Relaxed surfaces of In4As3S (I-42m)

Miller indices refer to the conventional cell with roughly a = 6.2 Å, c = 12.4 Å. A slab's termination, or an adsorbate's site, needn't be the most stable one. Unless it was free, the lattice is the bulk crystal's, which may come from another functional.

A (111) slab (18 As, 24 In and 6 S atoms), relaxed in r2SCAN+rVV10 with the first 20 atoms held:
48
Lattice="8.6671 0 0 -4.3336 12.944 0 0 0 26.0802" pbc="T T F"
In -2.169 12.93 10.743
In 2.169 12.93 10.743
As -2.167 7.894 11.253
As 2.167 7.894 11.253
In 0 9.33 11.766
In 4.334 9.331 11.762
As 0 4.296 12.274
S 4.334 4.296 12.274
In 2.169 5.733 12.785
In 6.498 5.733 12.785
As 2.167 0.697 13.295
As 6.5 0.697 13.295
In 0 2.132 13.807
In 4.334 2.134 13.803
S 0 10.042 14.316
As 4.334 10.042 14.316
In -2.165 11.479 14.827
In 2.165 11.479 14.827
As 2.167 6.444 15.337
As 6.5 6.444 15.337
As -2.136 9.025 7.048
As 2.136 9.025 7.048
As 4.334 5.45 8.093
In 4.334 9.906 8.087
In 0 9.999 8.132
S 0 5.632 8.485
In -2.222 6.9 8.724
In 2.222 6.9 8.724
As 2.133 1.962 9.043
As 6.534 1.962 9.043
In 4.334 3.322 9.651
In 0 3.356 9.757
S 4.334 11.412 10.269
As 0 11.465 10.308
In 4.334 7.815 15.727
In 0 7.807 15.756
S 0 2.913 16.138
As 4.334 3.048 16.265
In 4.334 0.617 17.125
As -2.329 12.365 17.338
As 2.329 12.365 17.338
In 2.015 4.363 17.43
In 6.652 4.363 17.43
S 4.334 8.747 18.141
In -2.029 9.919 18.066
In 2.029 9.919 18.066
In 0 1.433 18.373
As 0 8.304 18.4
